Relaxed surfaces of Al2SiS (I-42d)

Miller indices refer to the conventional cell with roughly a = 5.6 Å, c = 11.3 Å. A slab's termination, or an adsorbate's site, needn't be the most stable one. Unless it was free, the lattice is the bulk crystal's, which may come from another functional.

A (110) slab (12 Al, 6 S and 6 Si atoms), relaxed in r2SCAN:
24
Lattice="6.8626 0 0 -2.382 6.4359 0 0 0 23.7469" pbc="T T F"
Si 2.414 3.189 6.532
S 6.789 0.028 7.04
Al 0.422 2.243 7.465
Al 2.338 5.403 7.461
Al 3.268 2.481 8.692
S 5.635 3.24 8.854
Al -1.305 5.658 8.939
Si 3.307 0.092 9.014
S 2.161 3.292 10.811
Si 6.781 0.009 10.911
Al -0.093 2.434 10.894
Al 2.1 5.722 10.964
Al 3.291 2.504 12.783
Si 5.59 3.226 12.836
S 3.352 0.074 12.936
Al -1.284 5.652 12.853
Si 2.116 3.31 14.733
Al -0.114 2.44 14.808
S 6.826 0.022 14.893
Al 2.077 5.699 15.055
Al 3.529 2.185 16.286
Al -0.769 5.461 16.282
S 5.598 3.246 16.707
Si 1.223 6.407 17.215

A (101) slab (24 Al, 12 S and 12 Si atoms), relaxed in r2SCAN with the first 22 atoms held:
48
Lattice="6.8626 0 0 -2.382 10.1449 0 0 0 28.845" pbc="T T F"
S 4.622 4.02 11.313
S 0 9.093 11.313
Al 1.233 0.99 11.935
Al 3.474 6.062 11.935
S 5.813 0.463 12.557
S 1.191 5.536 12.557
Al 4.651 2.492 13.194
Al 0.028 7.565 13.194
Si 2.382 1.979 13.801
Si 4.622 7.051 13.801
Al 1.219 3.989 14.423
Al 3.46 9.061 14.423
Si 5.813 3.494 15.044
Si 1.191 8.567 15.044
Al 2.424 0.445 15.651
Al 4.665 5.517 15.651
S 2.382 5.01 16.288
S -2.24 10.082 16.288
Al 5.856 1.979 16.91
Al 1.233 7.052 16.91
S 3.573 1.453 17.532
S -1.049 6.525 17.532
S 3.626 4.435 7.685
S -1.113 9.394 7.692
Si -0.009 6.141 8.4
Al 1.084 8.609 8.385
Al 0.096 0.927 8.645
Al 2.376 5.945 8.646
Si 4.563 0.708 8.66
Al 3.422 2.853 9.23
Al -1.279 7.908 9.443
Si 1.153 2.539 10.047
Si 3.329 7.59 10.091
Al 0.032 4.657 10.524
Al 2.278 9.665 10.756
Al 4.665 8.545 18.102
Al 2.507 3.556 18.231
Si 0.318 2.663 18.833
Si 2.365 8.017 18.841
Al 1.137 10.026 19.441
Si 3.657 4.77 20.048
Al -1.515 6.544 19.979
Al -0.105 0.671 20.113
Si -0.999 9.015 20.178
Al 5.534 3.39 20.4
Al 1.835 6.21 20.41
S 4.745 1.154 21.029
S -0.056 5.451 21.356

A (102) slab (24 Al, 12 S and 12 Si atoms), relaxed in r2SCAN:
48
Lattice="5.5451 0 0 0 15.8075 0 0 0 23.8231" pbc="T T F"
Si 2.952 5.891 6.547
Si 2.906 9.834 6.49
S 2.735 13.905 7.036
S 2.735 2.013 7.07
Al 1.764 7.895 7.328
Al 1.694 11.708 7.366
Al 1.709 0.027 7.63
Al 1.783 4.128 7.587
Al 4.06 9.818 8.605
Al 3.938 5.955 8.77
S 5.479 7.872 8.934
Si 5.42 11.804 8.887
Al 4.115 13.814 8.918
Si 5.371 0.05 9.033
Al 4.077 2.069 9.038
S 5.47 3.995 9.021
S 2.688 9.872 10.811
Si 2.717 5.966 10.864
Al 1.272 7.901 10.946
Al 1.287 11.815 10.858
S 2.675 13.851 10.904
Al 1.308 0.067 10.969
Si 2.68 2.051 10.999
Al 1.297 4.032 11.072
Al 4.07 9.892 12.751
Si 5.453 11.873 12.824
S 5.448 0.073 12.919
Al 4.045 6.023 12.877
Al 4.08 13.857 12.854
Al 4.06 2.108 12.966
S 5.461 4.052 13.013
Si 5.49 7.957 12.96
S 2.698 9.928 14.802
Al 1.304 11.854 14.785
Si 2.598 13.874 14.79
Al 1.342 0.109 14.905
Si 2.648 2.12 14.936
S 2.706 6.052 14.889
Al 1.166 7.969 15.053
Al 1.287 4.106 15.218
Al 4.555 9.796 16.236
Al 4.481 13.897 16.193
Al 4.467 2.216 16.457
Al 4.536 6.029 16.495
S 5.508 0.019 16.787
S 5.508 11.911 16.753
Si 0.133 4.09 17.334
Si 0.179 8.033 17.276

A (211) slab (20 Al, 10 S and 10 Si atoms), relaxed in r2SCAN with the first 14 atoms held:
40
Lattice="6.8626 0 0 0.1417 10.4198 0 0 0 25.7115" pbc="T T F"
Al 4.722 9.704 10.888
Si 5.813 5.225 11.198
Al 3.545 5.966 11.486
Si 4.622 1.506 11.804
Al 2.354 2.237 12.114
S 3.573 8.207 12.409
Al 1.29 8.957 12.727
S 2.382 4.487 13.015
Al 0.099 5.247 13.31
Si 1.191 0.768 13.62
Al 5.785 1.509 13.908
Si 0.142 7.469 14.226
Al 4.736 8.2 14.536
S 5.813 3.75 14.831
Si 6.837 9.648 6.861
S 6.098 7.492 7.585
Al 4.878 0.497 7.828
S 4.742 2.815 8.119
Al 3.961 7.473 8.355
Si 3.331 9.663 8.877
Al 1.032 10.258 9.013
Al 2.862 3.534 9.171
Si 2.412 5.882 9.297
Al 0.121 6.717 9.631
S 1.139 2.152 9.882
Al 5.782 2.993 10.285
S 6.968 8.876 10.684
Al 3.586 4.505 15.213
S 4.625 0.038 15.379
Al 2.333 0.728 15.76
Si 3.595 6.749 16.102
Al 1.335 7.479 16.358
Si 2.263 3.023 16.602
Al 6.839 3.694 17.201
S 1.495 9.649 17.225
Al 5.355 7.574 17.521
Al 6.095 10.216 17.555
S 0.159 6.037 17.87
Al 4.011 2.573 18.116
Si 6.1 1.958 18.872
